Relaxed surfaces of MnSeO3 (P21/c)

Miller indices refer to the conventional cell with roughly a = 8.0 Å, b = 8.3 Å, c = 10.5 Å, beta = 125.0°. A slab's termination, or an adsorbate's site, needn't be the most stable one. Unless it was free, the lattice is the bulk crystal's, which may come from another functional.

A (11-1) slab with H added as an adsorbate (1 H, 16 Mn, 48 O and 16 Se atoms, net moment 1 μB), relaxed in r2SCAN+U with the first 23 atoms held:
81
Lattice="8.8433 0 0 1.8469 11.4576 0 0 0 26.9184" pbc="T T F"
O 6.381 9.451 6.472
O 6.082 2.618 6.845
Se 7.753 8.526 6.817
O 9.054 9.594 6.996
O 4.156 5.877 7.113
O 8.138 0.93 7.473
Se 6.428 1.116 7.547
Se 2.705 6.658 7.461
Mn 5.365 4.307 7.669
Mn 1.926 10.264 7.814
O 3.197 8.242 7.885
Mn 5.196 8.911 8.184
O 4.018 10.722 8.322
O 6.976 5.229 8.44
O 7.223 8.231 8.439
Se 3.057 0.65 8.817
O 2.309 5.951 8.993
Mn 2.154 3.803 9.083
O 6.388 1.549 9.227
O 1.783 1.698 9.337
O 8.907 3.67 9.365
O 4.302 3.819 9.475
Mn 8.537 1.565 9.619
O 10.293 10.86 9.812
Se 7.616 4.676 9.89
O 3.737 0.125 10.247
O 5.46 8.39 10.278
Mn 7.56 8.051 10.45
O 8.442 6.049 10.485
O 9.698 8.455 10.532
Mn 1.701 6.537 10.965
Mn 5.544 0.899 11.06
Se 4.378 4.283 11.122
Se 9.81 10.013 11.206
O 2.649 4.355 11.322
Se 4.178 8.828 11.323
O 8.099 10.293 11.303
O 7.607 1.492 11.625
O 3.48 7.338 11.66
O 4.823 2.796 11.811
O 7.722 7.839 12.655
O 8.96 3.441 12.76
O 5.015 9.201 12.769
Se 2.774 0.685 13.127
Se 8.387 1.895 13.094
O 1.032 6.27 13.071
O 4.486 0.411 13.196
Mn 1.964 4.128 13.445
Se 8.164 6.4 13.427
Mn 7.104 9.801 13.387
O 4.116 4.603 13.824
O 2.821 2.224 13.866
Mn 4.967 2.588 14.018
Se 4.939 6.097 14.028
O 7.064 2.21 14.139
O 8.923 10.462 14.26
O 3.99 11.279 14.446
O 3.732 7.12 14.667
Mn 4.083 9.187 14.803
O 8.401 6.939 15.042
Mn 1.747 6.864 15.074
O 6.23 9.187 15.204
O 1.976 8.933 15.326
O 1.577 4.798 15.488
Se 9.543 10.011 15.749
O 5.389 2.831 16.056
Mn 7.431 1.832 16.231
O 10.42 11.427 16.187
H 5.423 4.598 16.25
Mn 1.789 0.474 16.423
O 0.599 2.47 16.423
O 5.392 5.564 16.352
Mn 7.116 6.43 16.724
Se 0.988 4.067 16.942
Se 6.178 9.656 16.879
O 4.463 9.878 16.881
O 3.556 1.182 17.081
O 8.296 4.725 17.119
Se 4.818 2.178 17.568
O 6.493 8.17 17.598
O 6.161 1.174 17.761

A (11-1) slab with H added as an adsorbate (1 H, 16 Mn, 48 O and 16 Se atoms, net moment 1 μB), relaxed in r2SCAN+U with the first 23 atoms held:
81
Lattice="8.8433 0 0 1.8469 11.4576 0 0 0 26.9184" pbc="T T F"
O 6.381 9.451 6.472
O 6.082 2.618 6.845
Se 7.753 8.526 6.817
O 9.054 9.594 6.996
O 4.156 5.877 7.113
O 8.138 0.93 7.473
Se 6.428 1.116 7.547
Se 2.705 6.658 7.461
Mn 5.365 4.307 7.669
Mn 1.926 10.264 7.814
O 3.197 8.242 7.885
Mn 5.196 8.911 8.184
O 4.018 10.722 8.322
O 6.976 5.229 8.44
O 7.223 8.231 8.439
Se 3.057 0.65 8.817
O 2.309 5.951 8.993
Mn 2.154 3.803 9.083
O 6.388 1.549 9.227
O 1.783 1.698 9.337
O 8.907 3.67 9.365
O 4.302 3.819 9.475
Mn 8.537 1.565 9.619
O 10.312 10.866 9.811
Se 7.619 4.68 9.891
O 3.734 0.121 10.246
O 5.455 8.351 10.289
Mn 7.585 8.062 10.435
O 8.453 6.053 10.478
O 9.743 8.456 10.54
Mn 1.725 6.53 10.964
Mn 5.538 0.902 11.065
Se 4.368 4.294 11.118
Se 9.817 10.023 11.204
O 2.635 4.347 11.301
Se 4.174 8.755 11.345
O 8.102 10.282 11.258
O 7.591 1.478 11.654
O 4.827 2.815 11.811
O 3.537 7.246 11.752
O 7.721 7.856 12.614
O 8.919 3.457 12.748
O 5.002 9.18 12.782
O 1.036 6.285 13.038
O 4.462 0.4 13.138
Se 2.752 0.673 13.123
Se 8.346 1.919 13.128
Mn 1.924 4.118 13.424
Se 8.168 6.419 13.38
Mn 7.074 9.808 13.361
O 2.805 2.221 13.834
O 4.04 4.633 13.772
Mn 4.942 2.625 13.998
O 7.022 2.263 14.164
Se 4.962 6.007 14.214
O 8.908 10.465 14.165
O 4.031 11.277 14.479
Mn 4.077 9.163 14.786
O 3.782 7.037 14.905
Mn 1.741 6.869 15.039
O 8.409 6.986 14.986
O 1.967 8.944 15.221
O 6.239 9.201 15.21
O 1.559 4.82 15.457
O 5.75 5.375 15.551
Se 9.512 9.999 15.655
O 5.209 2.168 15.996
O 10.345 11.417 16.138
Mn 7.326 1.877 16.287
O 0.551 2.493 16.273
Mn 1.675 0.479 16.415
Mn 7.164 6.387 16.617
Se 0.961 4.042 16.885
Se 6.109 9.557 16.902
O 4.414 9.809 16.866
O 8.294 4.752 17.09
Se 4.209 2.55 17.345
O 3.174 1.214 17.503
O 6.349 8.002 17.525
O 6.747 1.805 18.115
H 7.326 1.774 18.882

A (11-1) slab with H added as an adsorbate (1 H, 16 Mn, 48 O and 16 Se atoms, net moment 1 μB), relaxed in r2SCAN+U with the first 23 atoms held:
81
Lattice="8.8433 0 0 1.8469 11.4576 0 0 0 26.9184" pbc="T T F"
O 6.381 9.451 6.472
O 6.082 2.618 6.845
Se 7.753 8.526 6.817
O 9.054 9.594 6.996
O 4.156 5.877 7.113
O 8.138 0.93 7.473
Se 6.428 1.116 7.547
Se 2.705 6.658 7.461
Mn 5.365 4.307 7.669
Mn 1.926 10.264 7.814
O 3.197 8.242 7.885
Mn 5.196 8.911 8.184
O 4.018 10.722 8.322
O 6.976 5.229 8.44
O 7.223 8.231 8.439
Se 3.057 0.65 8.817
O 2.309 5.951 8.993
Mn 2.154 3.803 9.083
O 6.388 1.549 9.227
O 1.783 1.698 9.337
O 8.907 3.67 9.365
O 4.302 3.819 9.475
Mn 8.537 1.565 9.619
O 10.324 10.864 9.812
Se 7.622 4.683 9.891
O 3.732 0.129 10.249
O 5.452 8.382 10.335
Mn 7.587 8.084 10.434
O 8.451 6.06 10.475
O 9.75 8.461 10.537
Mn 1.741 6.552 10.936
Mn 5.532 0.905 11.082
Se 4.385 4.312 11.111
Se 9.808 10.03 11.203
O 8.093 10.275 11.231
O 2.652 4.358 11.296
Se 4.199 8.775 11.432
O 7.596 1.471 11.622
O 4.848 2.852 11.834
O 3.529 7.268 11.791
O 7.737 7.853 12.611
O 8.959 3.438 12.693
O 5.039 9.119 12.889
O 1.059 6.253 12.977
O 4.499 0.405 13.12
Se 2.8 0.707 13.145
Se 8.366 1.91 13.085
Se 8.194 6.403 13.339
Mn 1.952 4.113 13.378
Mn 7.013 9.774 13.406
O 4.049 4.729 13.785
O 2.863 2.257 13.872
O 7.051 2.287 14.112
Mn 4.969 2.738 14.057
Se 4.977 6.113 14.186
O 8.755 10.495 14.185
O 4.122 11.297 14.496
O 1.976 9.006 14.842
Mn 1.806 6.899 14.896
O 8.49 6.974 14.935
Mn 4.094 9.219 14.987
O 3.838 7.064 15.053
O 1.52 4.801 15.42
O 5.913 5.469 15.417
O 6.194 9.198 15.393
Se 9.592 10.01 15.552
O 8.516 0.032 15.923
O 5.336 2.701 16.08
Mn 7.377 1.823 16.196
Mn 1.742 0.549 16.42
O 0.61 2.446 16.378
Mn 7.366 6.253 16.561
Se 1.088 4.015 16.89
O 3.824 10.008 16.898
Se 6.658 9.469 17.029
O 3.587 0.996 17.197
O 8.423 4.667 17.248
Se 4.818 2.066 17.603
O 7.152 7.941 17.583
H 3.536 9.562 17.694
O 6.207 1.114 17.798

A (11-1) slab with H added as an adsorbate (1 H, 16 Mn, 48 O and 16 Se atoms, net moment 1 μB), relaxed in r2SCAN+U with the first 23 atoms held:
81
Lattice="8.8433 0 0 1.8469 11.4576 0 0 0 26.9184" pbc="T T F"
O 6.381 9.451 6.472
O 6.082 2.618 6.845
Se 7.753 8.526 6.817
O 9.054 9.594 6.996
O 4.156 5.877 7.113
O 8.138 0.93 7.473
Se 6.428 1.116 7.547
Se 2.705 6.658 7.461
Mn 5.365 4.307 7.669
Mn 1.926 10.264 7.814
O 3.197 8.242 7.885
Mn 5.196 8.911 8.184
O 4.018 10.722 8.322
O 6.976 5.229 8.44
O 7.223 8.231 8.439
Se 3.057 0.65 8.817
O 2.309 5.951 8.993
Mn 2.154 3.803 9.083
O 6.388 1.549 9.227
O 1.783 1.698 9.337
O 8.907 3.67 9.365
O 4.302 3.819 9.475
Mn 8.537 1.565 9.619
O 10.298 10.849 9.803
Se 7.617 4.676 9.891
O 3.736 0.129 10.25
O 5.451 8.368 10.297
Mn 7.574 8.062 10.44
O 8.444 6.051 10.487
O 9.72 8.454 10.558
Mn 1.716 6.533 10.961
Mn 5.539 0.919 11.075
Se 4.362 4.294 11.12
Se 9.806 10.027 11.207
O 2.627 4.348 11.298
Se 4.168 8.787 11.344
O 8.091 10.291 11.279
O 7.624 1.455 11.591
O 3.516 7.282 11.747
O 4.819 2.826 11.834
O 7.701 7.859 12.629
O 8.913 3.432 12.76
O 4.986 9.211 12.789
O 1.035 6.292 13.047
Se 2.763 0.712 13.149
Se 8.377 1.862 13.076
O 4.465 0.42 13.194
Mn 1.909 4.129 13.424
Se 8.171 6.433 13.402
Mn 7.064 9.815 13.39
O 4.014 4.71 13.762
O 2.814 2.253 13.878
O 7.029 2.11 14.074
Mn 4.947 2.666 14.064
Se 4.916 6.124 14.083
O 8.884 10.447 14.223
O 4.009 11.315 14.494
Mn 4.03 9.219 14.796
O 3.751 7.107 14.857
O 8.439 7.035 14.996
Mn 1.736 6.883 15.058
O 6.194 9.187 15.238
O 1.946 8.964 15.31
O 5.829 5.596 15.394
O 1.486 4.812 15.478
Se 9.492 10.029 15.726
O 5.483 2.971 16.015
H 5.577 3.934 16.033
O 8.488 0.003 16.161
Mn 7.235 1.9 16.226
Mn 1.666 0.503 16.433
O 0.447 2.514 16.433
Mn 7.184 6.488 16.607
Se 0.915 4.085 16.94
Se 6.062 9.555 16.927
O 4.369 9.843 16.892
O 8.262 4.828 17.175
O 3.314 1.301 17.304
O 6.009 0.779 17.583
O 6.271 8.002 17.57
Se 4.645 1.417 18.337

A (11-1) slab with H added as an adsorbate (1 H, 16 Mn, 48 O and 16 Se atoms, net moment 1 μB), relaxed in r2SCAN+U with the first 23 atoms held:
81
Lattice="8.8433 0 0 1.8469 11.4576 0 0 0 26.9184" pbc="T T F"
O 6.381 9.451 6.472
O 6.082 2.618 6.845
Se 7.753 8.526 6.817
O 9.054 9.594 6.996
O 4.156 5.877 7.113
O 8.138 0.93 7.473
Se 6.428 1.116 7.547
Se 2.705 6.658 7.461
Mn 5.365 4.307 7.669
Mn 1.926 10.264 7.814
O 3.197 8.242 7.885
Mn 5.196 8.911 8.184
O 4.018 10.722 8.322
O 6.976 5.229 8.44
O 7.223 8.231 8.439
Se 3.057 0.65 8.817
O 2.309 5.951 8.993
Mn 2.154 3.803 9.083
O 6.388 1.549 9.227
O 1.783 1.698 9.337
O 8.907 3.67 9.365
O 4.302 3.819 9.475
Mn 8.537 1.565 9.619
O 10.327 10.864 9.812
Se 7.622 4.683 9.891
O 3.734 0.127 10.248
O 5.454 8.385 10.335
Mn 7.588 8.088 10.433
O 8.45 6.06 10.476
O 9.753 8.461 10.539
Mn 1.741 6.55 10.938
Mn 5.534 0.903 11.081
Se 4.385 4.309 11.112
Se 9.809 10.031 11.203
O 8.095 10.275 11.227
O 2.652 4.358 11.298
Se 4.2 8.769 11.434
O 7.595 1.472 11.623
O 4.843 2.846 11.833
O 3.535 7.258 11.784
O 7.733 7.853 12.609
O 8.959 3.434 12.702
O 5.039 9.106 12.894
O 1.055 6.25 12.979
O 4.486 0.4 13.126
Se 2.789 0.714 13.128
Se 8.363 1.906 13.089
Se 8.187 6.398 13.329
Mn 1.953 4.113 13.382
Mn 7.003 9.772 13.415
O 4.05 4.725 13.789
O 2.856 2.254 13.874
O 7.048 2.279 14.116
Mn 4.964 2.726 14.052
Se 4.974 6.109 14.201
O 8.766 10.49 14.167
O 4.074 11.295 14.46
Mn 1.789 6.888 14.911
O 8.474 6.96 14.931
O 1.955 8.988 14.916
O 3.819 7.073 15.03
Mn 4.081 9.223 14.985
O 1.523 4.794 15.429
O 6.178 9.221 15.407
O 5.874 5.481 15.465
Se 9.549 10.005 15.566
O 8.486 0.011 15.972
O 5.338 2.706 16.073
Mn 7.366 1.825 16.209
Mn 1.737 0.545 16.397
O 0.604 2.434 16.37
Mn 7.361 6.255 16.569
Se 1.074 4.003 16.89
O 3.844 10.006 16.909
O 3.592 0.98 17.145
Se 6.636 9.476 17.051
O 8.4 4.644 17.23
Se 4.791 2.074 17.586
O 7.182 7.955 17.573
H 3.276 9.595 17.563
O 6.19 1.15 17.824

A (11-1) slab with H added as an adsorbate (1 H, 16 Mn, 48 O and 16 Se atoms, net moment 1 μB), relaxed in r2SCAN+U with the first 23 atoms held:
81
Lattice="8.8433 0 0 1.8469 11.4576 0 0 0 26.9184" pbc="T T F"
O 6.381 9.451 6.472
O 6.082 2.618 6.845
Se 7.753 8.526 6.817
O 9.054 9.594 6.996
O 4.156 5.877 7.113
O 8.138 0.93 7.473
Se 6.428 1.116 7.547
Se 2.705 6.658 7.461
Mn 5.365 4.307 7.669
Mn 1.926 10.264 7.814
O 3.197 8.242 7.885
Mn 5.196 8.911 8.184
O 4.018 10.722 8.322
O 6.976 5.229 8.44
O 7.223 8.231 8.439
Se 3.057 0.65 8.817
O 2.309 5.951 8.993
Mn 2.154 3.803 9.083
O 6.388 1.549 9.227
O 1.783 1.698 9.337
O 8.907 3.67 9.365
O 4.302 3.819 9.475
Mn 8.537 1.565 9.619
O 10.298 10.848 9.803
Se 7.617 4.676 9.891
O 3.736 0.129 10.25
O 5.451 8.368 10.297
Mn 7.575 8.062 10.44
O 8.445 6.051 10.486
O 9.72 8.453 10.56
Mn 1.715 6.532 10.963
Mn 5.54 0.918 11.075
Se 4.361 4.293 11.121
Se 9.806 10.027 11.207
O 2.626 4.348 11.3
Se 4.168 8.784 11.343
O 8.092 10.292 11.281
O 7.626 1.454 11.588
O 3.518 7.278 11.745
O 4.816 2.824 11.834
O 7.697 7.858 12.628
O 8.909 3.432 12.764
O 4.985 9.21 12.788
O 1.031 6.292 13.049
Se 2.759 0.713 13.146
Se 8.376 1.861 13.076
O 4.461 0.418 13.196
Mn 1.906 4.129 13.43
Se 8.167 6.435 13.405
Mn 7.062 9.817 13.39
O 4.019 4.706 13.773
O 2.812 2.254 13.877
O 7.021 2.103 14.068
Mn 4.944 2.665 14.066
Se 4.914 6.122 14.095
O 8.882 10.445 14.23
O 3.993 11.314 14.484
Mn 4.026 9.22 14.793
O 3.742 7.109 14.852
O 8.435 7.042 14.996
Mn 1.73 6.88 15.066
O 6.188 9.196 15.237
O 1.943 8.963 15.318
O 5.817 5.608 15.42
O 1.481 4.812 15.479
Se 9.489 10.025 15.732
O 5.496 2.98 16.01
H 5.591 3.944 16.041
O 8.486 0.002 16.168
Mn 7.216 1.867 16.217
Mn 1.672 0.497 16.437
O 0.407 2.527 16.428
Mn 7.183 6.505 16.616
Se 0.905 4.085 16.943
Se 6.062 9.573 16.924
O 4.367 9.859 16.891
O 8.274 4.866 17.196
O 3.265 1.337 17.273
O 5.967 0.79 17.503
O 6.269 8.023 17.574
Se 4.631 1.496 18.261

A (11-1) slab (16 Mn, 48 O and 16 Se atoms), relaxed in r2SCAN+U with the first 23 atoms held:
80
Lattice="8.8433 0 0 1.8469 11.4576 0 0 0 26.9184" pbc="T T F"
O 6.381 9.451 6.472
O 6.082 2.618 6.845
Se 7.753 8.526 6.817
O 9.054 9.594 6.996
O 4.156 5.877 7.113
O 8.138 0.93 7.473
Se 6.428 1.116 7.547
Se 2.705 6.658 7.461
Mn 5.365 4.307 7.669
Mn 1.926 10.264 7.814
O 3.197 8.242 7.885
Mn 5.196 8.911 8.184
O 4.018 10.722 8.322
O 6.976 5.229 8.44
O 7.223 8.231 8.439
Se 3.057 0.65 8.817
O 2.309 5.951 8.993
Mn 2.154 3.803 9.083
O 6.388 1.549 9.227
O 1.783 1.698 9.337
O 8.907 3.67 9.365
O 4.302 3.819 9.475
Mn 8.537 1.565 9.619
O 10.308 10.865 9.812
Se 7.618 4.679 9.891
O 3.738 0.125 10.246
O 5.453 8.352 10.29
Mn 7.576 8.064 10.444
O 8.447 6.055 10.483
O 9.723 8.462 10.532
Mn 1.716 6.542 10.955
Mn 5.533 0.923 11.078
Se 4.355 4.301 11.116
Se 9.813 10.024 11.205
O 2.618 4.342 11.283
Se 4.186 8.797 11.347
O 8.1 10.296 11.279
O 7.595 1.481 11.63
O 3.501 7.307 11.748
O 4.823 2.838 11.834
O 7.755 7.876 12.643
O 8.911 3.453 12.754
O 5.03 9.188 12.782
O 1.073 6.288 13.046
Se 2.787 0.728 13.132
Se 8.349 1.904 13.106
O 4.485 0.425 13.172
Mn 1.912 4.128 13.411
Se 8.207 6.439 13.41
Mn 7.103 9.835 13.39
O 3.992 4.71 13.721
O 2.833 2.258 13.891
Se 4.936 6.113 14.006
O 7.019 2.214 14.138
Mn 4.949 2.752 14.07
O 8.923 10.491 14.232
O 4.008 11.298 14.442
Mn 4.09 9.2 14.781
O 3.83 7.076 14.892
Mn 1.798 6.865 15.045
O 8.487 7.017 15.01
O 5.944 5.501 15.193
O 1.994 8.951 15.242
O 6.249 9.221 15.227
O 1.531 4.799 15.486
Se 9.552 10.005 15.706
O 5.32 2.774 16.097
Mn 7.367 1.816 16.228
O 10.41 11.421 16.176
Mn 1.767 0.472 16.414
O 0.547 2.474 16.414
Mn 7.149 6.391 16.551
Se 0.932 4.066 16.931
Se 6.101 9.524 16.929
O 4.407 9.809 16.872
O 8.236 4.726 17.108
O 3.529 1.076 17.151
O 6.282 7.94 17.504
Se 4.781 2.115 17.595
O 6.142 1.127 17.784
